Relaxed surfaces of PdSnSc2 (Fm-3m)

Miller indices refer to the conventional cell with roughly a = 6.7 Å. A slab's termination, or an adsorbate's site, needn't be the most stable one. Unless it was free, the lattice is the bulk crystal's, which may come from another functional.

A (110) slab (7 Pd, 14 Sc and 7 Sn atoms), relaxed in PBEsol with the first 12 atoms held:
28
Lattice="4.8073 0 0 0 6.7986 0 0 0 29.3219" pbc="T T F"
Pd 0 0 12.257
Sc 2.404 1.7 12.257
Sn 0 3.399 12.257
Sc 2.404 5.099 12.257
Sn 2.404 0 14.661
Sc 0 1.7 14.661
Pd 2.404 3.399 14.661
Sc 0 5.099 14.661
Pd 0 0 17.065
Sc 2.404 1.7 17.065
Sn 0 3.399 17.065
Sc 2.404 5.099 17.065
Sn 0 3.399 7.081
Sc 2.404 1.732 7.467
Sc 2.404 5.067 7.467
Pd 0 0 7.838
Sn 2.404 0 9.831
Sc 0 1.769 9.797
Sc 0 5.029 9.797
Pd 2.404 3.399 10.175
Pd 2.404 3.399 19.147
Sn 2.404 0 19.491
Sc 0 1.769 19.525
Sc 0 5.029 19.525
Pd 0 0 21.484
Sc 2.404 1.732 21.855
Sc 2.404 5.067 21.855
Sn 0 3.399 22.241

A (331) slab (14 Pd, 28 Sc and 14 Sn atoms), relaxed in PBEsol with the first 22 atoms held:
56
Lattice="9.6146 0 0 2.4037 10.4773 0 0 0 25.8179" pbc="T T F"
Sc 2.404 6.066 10.959
Sc 7.211 6.066 10.959
Sn 4.807 4.411 11.349
Sn 9.615 4.411 11.349
Sc 2.404 2.757 11.739
Sc 7.211 2.757 11.739
Pd 4.807 1.103 12.129
Pd 9.615 1.103 12.129
Sc 4.807 9.926 12.519
Sc 9.615 9.926 12.519
Sn 2.404 8.272 12.909
Sn 7.211 8.272 12.909
Sc 4.807 6.617 13.299
Sc 9.615 6.617 13.299
Pd 2.404 4.963 13.689
Pd 7.211 4.963 13.689
Sc 4.807 3.309 14.079
Sc 9.615 3.309 14.079
Sn 2.404 1.654 14.469
Sn 7.211 1.654 14.469
Sc 0 0 14.859
Sc 4.807 0 14.859
Sn 2.404 7.051 7.88
Sn 7.21 6.964 8.008
Pd 2.405 10.096 8.003
Sc 4.804 8.596 8.104
Sc 9.615 8.588 8.094
Sc 4.748 5.459 8.638
Sc 9.672 5.462 8.638
Sc 9.592 2.223 9.356
Sc 4.824 2.252 9.401
Pd 2.404 3.902 9.392
Pd 7.209 3.978 9.376
Sn 2.403 0.648 9.516
Sn 7.203 0.591 9.56
Sc 7.188 9.418 10.174
Sc 2.411 9.32 10.272
Pd 4.991 7.766 10.837
Pd 9.405 7.843 10.817
Pd 9.824 8.7 15
Pd 4.623 8.777 14.981
Sc 7.203 7.223 15.546
Sc 2.427 7.125 15.644
Sn 4.808 5.418 16.302
Sn 9.623 5.474 16.258
Pd 9.616 2.088 16.442
Pd 4.807 2.163 16.425
Sc 2.387 3.814 16.417
Sc 7.233 3.843 16.462
Sc 2.463 0.607 17.18
Sc 7.154 0.604 17.18
Sc 4.81 7.947 17.714
Sc 9.614 7.955 17.724
Pd 7.21 6.447 17.815
Sn 2.405 9.579 17.81
Sn 7.211 9.492 17.938

A (531) slab (18 Pd, 36 Sc and 18 Sn atoms), relaxed in PBEsol with the first 26 atoms held:
72
Lattice="8.3265 0 0 2.7755 16.4201 0 0 0 25.2425" pbc="T T F"
Sn 8.327 5.63 10.898
Sn 9.714 13.84 10.898
Sc 2.776 6.568 11.185
Sc 4.163 14.778 11.185
Pd 5.551 7.506 11.472
Pd 6.939 15.716 11.472
Sc 6.939 0.235 11.759
Sc 8.327 8.445 11.759
Sn 1.388 1.173 12.047
Sn 2.776 9.383 12.047
Sc 4.163 2.111 12.334
Sc 5.551 10.321 12.334
Pd 6.939 3.049 12.621
Pd 8.327 11.259 12.621
Sc 1.388 3.988 12.909
Sc 2.776 12.198 12.909
Sn 4.163 4.926 13.196
Sn 5.551 13.136 13.196
Sc 6.939 5.864 13.483
Sc 8.327 14.074 13.483
Pd 1.388 6.803 13.77
Pd 2.776 15.013 13.77
Sc 4.163 7.741 14.058
Sc 5.551 15.951 14.058
Sn 5.551 0.469 14.345
Sn 6.939 8.679 14.345
Sn 2.801 11.003 7.525
Sc 4.324 3.56 7.783
Sc 5.485 12.046 7.905
Sc 1.301 5.495 8.272
Sn 4.14 6.31 8.341
Sn 5.432 14.904 8.324
Sc 2.761 13.722 8.353
Pd 6.881 4.591 8.484
Pd 8.397 12.729 8.483
Sc 8.249 15.415 8.914
Sc 6.875 7.265 8.961
Sc 4.047 9.07 9.336
Sn 5.771 1.838 9.529
Sc 2.879 1.079 9.559
Pd 9.646 8.051 9.556
Sn 6.871 10.11 9.568
Pd 2.799 16.341 9.573
Pd 2.707 3.897 9.787
Sc 8.486 2.84 9.909
Sc 9.636 10.969 10.016
Pd 4.038 11.608 10.306
Sc 5.498 4.646 10.631
Sc 6.856 12.957 10.592
Sc 9.768 9.663 14.611
Sc 8.409 1.352 14.651
Pd 2.901 2.701 14.936
Sc 5.629 3.34 15.226
Sc 6.779 11.469 15.334
Pd 4.231 10.412 15.455
Sn 8.394 4.199 15.675
Pd 5.619 6.258 15.687
Sn 9.495 12.471 15.714
Sc 4.06 13.23 15.683
Pd 6.915 14.388 15.67
Sc 2.892 5.239 15.907
Sc 8.391 7.044 16.282
Sc 9.791 15.314 16.328
Pd 6.868 1.58 16.759
Pd 8.384 9.718 16.759
Sc 4.178 0.587 16.89
Sn 2.798 7.998 16.901
Sn 4.282 15.825 16.918
Sc 5.637 8.814 16.971
Sc 1.454 2.263 17.338
Sc 2.614 10.749 17.46
Sn 4.138 3.306 17.718

A (531) slab (9 Pd, 18 Sc and 9 Sn atoms), relaxed in PBEsol with the first 14 atoms held:
36
Lattice="8.3265 0 0 -1.3878 8.21 0 0 0 24.9552" pbc="T T F"
Sc 2.776 4.691 10.61
Sn 1.388 7.272 10.898
Sc 1.388 1.642 11.185
Pd 0 4.222 11.472
Sc 6.939 6.803 11.759
Sn 6.939 1.173 12.047
Sc 5.551 3.753 12.334
Pd 4.163 6.333 12.621
Sc 4.163 0.704 12.909
Sn 2.776 3.284 13.196
Sc 1.388 5.864 13.483
Pd 1.388 0.235 13.77
Sc 0 2.815 14.058
Sn 6.939 5.395 14.345
Sn 5.366 0.821 7.497
Sc 4.115 3.399 7.898
Sn 1.315 3.211 8.294
Sc 2.639 0.579 8.379
Pd 2.638 6.17 8.469
Sc -0.004 5.684 8.894
Sc 7.032 2.483 9.338
Sn 5.592 5.134 9.619
Pd -1.297 8.178 9.563
Sc 4.229 7.664 10.029
Pd 4.476 1.876 10.245
Sc 5.558 8.041 14.628
Pd 5.199 2.471 14.935
Sc 4.132 4.885 15.357
Pd 1.225 4.479 15.681
Sn 2.758 7.434 15.671
Sc 2.686 1.872 15.763
Sc -0.039 7.039 16.354
Sc 6.962 3.969 16.821
Pd 5.665 6.69 16.772
Sn 0.094 1.411 16.993
Sc 5.648 1.038 17.233

A (221) slab (10 Pd, 20 Sc and 10 Sn atoms), relaxed in PBEsol with the first 14 atoms held:
40
Lattice="4.8073 0 0 0 14.4219 0 0 0 26.2309" pbc="T T F"
Sn 2.404 0.801 11.416
Pd 0 8.012 11.416
Sc 2.404 6.41 11.982
Sc 0 13.621 11.982
Sn 0 4.807 12.549
Pd 2.404 12.018 12.549
Sc 2.404 3.205 13.115
Sc 0 10.416 13.115
Pd 0 1.602 13.682
Sn 2.404 8.813 13.682
Sc 2.404 0 14.249
Sc 0 7.211 14.249
Pd 2.404 5.609 14.815
Sn 0 12.819 14.815
Sn 0 2.924 7.715
Sc 2.404 4.468 7.852
Sc 2.404 1.449 8.566
Pd 2.404 10.208 8.575
Sc 0 8.78 8.671
Sn 2.404 7.189 8.847
Pd 0 0.128 9.509
Sc 0 5.623 9.71
Sc 2.404 12.846 9.686
Sn 0 11.29 10.049
Pd 2.404 4.13 10.617
Sc 0 2.479 10.749
Sc 2.404 9.574 10.917
Sc 0 4.047 15.314
Sc 2.404 11.142 15.482
Pd 0 9.491 15.614
Sn 2.404 2.331 16.182
Sc 0 0.775 16.545
Sc 2.404 7.997 16.521
Pd 2.404 13.493 16.722
Sn 0 6.432 17.383
Sc 2.404 4.841 17.56
Pd 0 3.413 17.656
Sc 0 12.172 17.665
Sc 0 9.152 18.378
Sn 2.404 10.697 18.516

A (111) slab (4 Pd, 8 Sc and 4 Sn atoms), relaxed in PBEsol with the first 6 atoms held:
16
Lattice="4.8073 0 0 -2.4037 4.1633 0 0 0 29.6193" pbc="T T F"
Sn 2.404 1.388 12.356
Sc 0 0 13.338
Pd 0 2.776 14.319
Sc 2.404 1.388 15.3
Sn 0 0 16.282
Sc 0 2.776 17.263
Sc 0 0 7.748
Sn 0 2.776 8.116
Sc 2.404 1.388 9.41
Pd 0 0 10.665
Sc 0 2.776 11.254
Pd 2.404 1.388 17.958
Sc 0 0 19.163
Sn 0 2.776 20.537
Sc 2.404 1.388 21.234
Pd 0 0 21.6

A (221) slab (10 Pd, 20 Sc and 10 Sn atoms), relaxed in PBEsol with the first 16 atoms held:
40
Lattice="4.8073 0 0 0 14.4219 0 0 0 26.7975" pbc="T T F"
Sn 2.404 0.801 11.416
Pd 0 8.012 11.416
Sc 2.404 6.41 11.982
Sc 0 13.621 11.982
Sn 0 4.807 12.549
Pd 2.404 12.018 12.549
Sc 2.404 3.205 13.115
Sc 0 10.416 13.115
Pd 0 1.602 13.682
Sn 2.404 8.813 13.682
Sc 2.404 0 14.249
Sc 0 7.211 14.249
Pd 2.404 5.609 14.815
Sn 0 12.819 14.815
Sc 0 4.006 15.382
Sc 2.404 11.217 15.382
Sn 0 2.875 7.708
Sc 2.404 4.417 7.835
Sc 2.404 1.389 8.564
Sc 0 8.681 8.817
Sn 2.404 7.137 8.867
Pd 0 0.086 9.506
Sc 0 5.539 9.695
Sc 2.404 12.818 9.758
Sn 0 11.236 10.079
Pd 2.404 4.14 10.614
Sc 0 2.457 10.754
Sc 2.404 9.581 10.827
Pd 0 9.613 15.626
Sn 2.404 2.3 16.227
Sc 2.404 8.03 16.433
Sc 0 0.721 16.601
Pd 2.404 13.478 16.715
Sn 0 6.353 17.392
Sc 0 11.978 17.614
Pd 0 3.328 17.704
Sc 2.404 4.801 17.701
Sn 2.404 10.576 18.537
Sc 0 8.962 18.614
Pd 2.404 7.508 18.789

A (111) slab (8 Pd, 16 Sc and 8 Sn atoms), relaxed in PBEsol with the first 14 atoms held:
32
Lattice="4.8073 0 0 0 8.3265 0 0 0 30.6006" pbc="T T F"
Sc 2.404 1.388 12.356
Sc 0 5.551 12.356
Sn 0 0 13.338
Sn 2.404 4.163 13.338
Sc 0 2.776 14.319
Sc 2.404 6.939 14.319
Pd 2.404 1.388 15.3
Pd 0 5.551 15.3
Sc 0 0 16.282
Sc 2.404 4.163 16.282
Sn 0 2.776 17.263
Sn 2.404 6.939 17.263
Sc 2.404 1.388 18.244
Sc 0 5.551 18.244
Pd 0 0.047 8.063
Sc 2.404 6.972 8.537
Sc 0 2.823 8.58
Sn 2.404 1.422 9.105
Sn 0 5.59 9.213
Sc 2.404 4.141 10.383
Sc 0 0.044 10.492
Pd 0 2.766 11.636
Pd 2.404 6.658 11.582
Pd 0 0.281 19.019
Pd 2.404 4.172 18.964
Sc 2.404 6.895 20.109
Sc 0 2.797 20.217
Sn 2.404 1.348 21.387
Sn 0 5.517 21.496
Sc 2.404 4.115 22.021
Sc 0 8.293 22.063
Pd 2.404 6.892 22.538

A (211) slab (8 Pd, 16 Sc and 8 Sn atoms), relaxed in PBEsol with the first 16 atoms held:
32
Lattice="4.8073 0 0 0 11.7755 0 0 0 24.6143" pbc="T T F"
Sc 0 0.981 10.226
Pd 0 3.925 10.226
Sc 0 6.869 10.226
Sn 0 9.813 10.226
Pd 2.404 0 11.613
Sc 2.404 2.944 11.613
Sn 2.404 5.888 11.613
Sc 2.404 8.832 11.613
Sn 0 1.963 13.001
Sc 0 4.906 13.001
Pd 0 7.85 13.001
Sc 0 10.794 13.001
Sc 2.404 0.981 14.389
Pd 2.404 3.925 14.389
Sc 2.404 6.869 14.389
Sn 2.404 9.813 14.389
Sn 0 5.737 7.373
Sc 0 2.895 7.528
Sc 0 8.641 7.569
Pd 0 11.67 7.91
Sn 2.404 1.839 8.624
Sc 2.404 10.701 8.713
Sc 2.404 4.885 8.792
Pd 2.404 7.993 9.157
Pd 0 11.633 15.458
Sc 0 2.966 15.823
Sc 0 8.925 15.901
Sn 0 6.011 15.991
Pd 2.404 7.956 16.704
Sc 2.404 10.985 17.045
Sc 2.404 4.956 17.087
Sn 2.404 2.114 17.241
